Relaxed crystal structures

PbC6Cl2 (R-3m), relaxed in r2SCAN+rVV10:
{"group": "R-3m", "cell": {"a": 4.255, "c": 28.945}, "sites": [["Pb", "3a", 0, 0, 0], ["Cl", "6c", 0, 0, 0.3863], ["C", "18g", 0.3335, 0, 0.5]]}

PbC6ClF (P1), relaxed in r2SCAN+rVV10:
{"group": "P1", "cell": {"a": 4.242, "b": 4.243, "c": 16.305, "alpha": 87.4, "beta": 95.03, "gamma": 120}, "sites": [["C", "1a", 0.3333, 0, 0], ["C", "1a", 0.6662, 0, -0.0001], ["C", "1a", -0.0001, 0.3336, 0], ["C", "1a", -0.0002, 0.6666, -0.0001], ["C", "1a", 0.3333, 0.3336, -0.0001], ["C", "1a", 0.6663, 0.6666, 0], ["F", "1a", 0.058, -0.0013, 0.1748], ["Pb", "1a", 0.4013, 0.6652, 0.2049], ["Cl", "1a", 0.7672, 0.3311, 0.3027], ["F", "1a", 0.4843, 0.6632, 0.4542], ["Pb", "1a", 0.8313, 0.3296, 0.4951], ["Cl", "1a", 0.1976, -0.0046, 0.5944], ["C", "1a", 0.5985, -0.0061, 0.7948], ["C", "1a", 0.9317, -0.0061, 0.7948], ["C", "1a", 0.2651, 0.3273, 0.7948], ["C", "1a", 0.2651, 0.6605, 0.7948], ["C", "1a", 0.5985, 0.3273, 0.7948], ["C", "1a", 0.9317, 0.6605, 0.7948]]}

Pb2(C2O4)Cl2 (C2/m), relaxed in r2SCAN+rVV10:
{"group": "C2/m", "cell": {"a": 5.884, "b": 5.845, "c": 9.385, "beta": 95.65}, "sites": [["Pb", "4i", 0.722, 0, 0.7765], ["Cl", "4i", 0.2291, 0, 0.8843], ["C", "4h", 0, 0.1326, 0.5], ["O", "8j", 0.9409, 0.2313, 0.6093]]}

PbC6ClF (P1), relaxed in r2SCAN:
{"group": "P1", "cell": {"a": 4.245, "b": 4.245, "c": 16.97, "alpha": 87.51, "beta": 94.82, "gamma": 120}, "sites": [["C", "1a", 0.3333, 0, 0], ["C", "1a", 0.6664, 0, 0], ["C", "1a", -0.0001, 0.3335, 0], ["C", "1a", -0.0001, 0.6666, 0], ["C", "1a", 0.3333, 0.3336, 0], ["C", "1a", 0.6664, 0.6666, 0], ["F", "1a", 0.0586, -0.0003, 0.1755], ["Pb", "1a", 0.4025, 0.6661, 0.2071], ["Cl", "1a", 0.7673, 0.3321, 0.3018], ["F", "1a", 0.4845, 0.6641, 0.4539], ["Pb", "1a", 0.8309, 0.3305, 0.4931], ["Cl", "1a", 0.1961, -0.0036, 0.589], ["C", "1a", 0.598, -0.0039, 0.7927], ["C", "1a", 0.9313, -0.0039, 0.7927], ["C", "1a", 0.2647, 0.3294, 0.7927], ["C", "1a", 0.2647, 0.6627, 0.7927], ["C", "1a", 0.598, 0.3294, 0.7927], ["C", "1a", 0.9313, 0.6627, 0.7927]]}

PbC6ClF (P-1), relaxed in r2SCAN+rVV10:
{"group": "P-1", "cell": {"a": 4.251, "b": 4.251, "c": 16.375, "alpha": 87.5, "beta": 94.95, "gamma": 120}, "sites": [["F", "2i", 0.6498, 0.3335, -0.0508], ["Pb", "2i", 0.2992, 0.6669, -0.1031], ["Cl", "2i", -0.065, 0.0005, -0.1961], ["C", "2i", 0.2021, -0.0002, -0.3975], ["C", "2i", 0.5354, -0.0002, -0.3975], ["C", "2i", -0.1313, 0.3332, -0.3975], ["C", "2i", -0.1313, 0.6664, -0.3975], ["C", "2i", 0.2021, 0.3332, -0.3975], ["C", "2i", 0.5354, 0.6664, -0.3975]]}
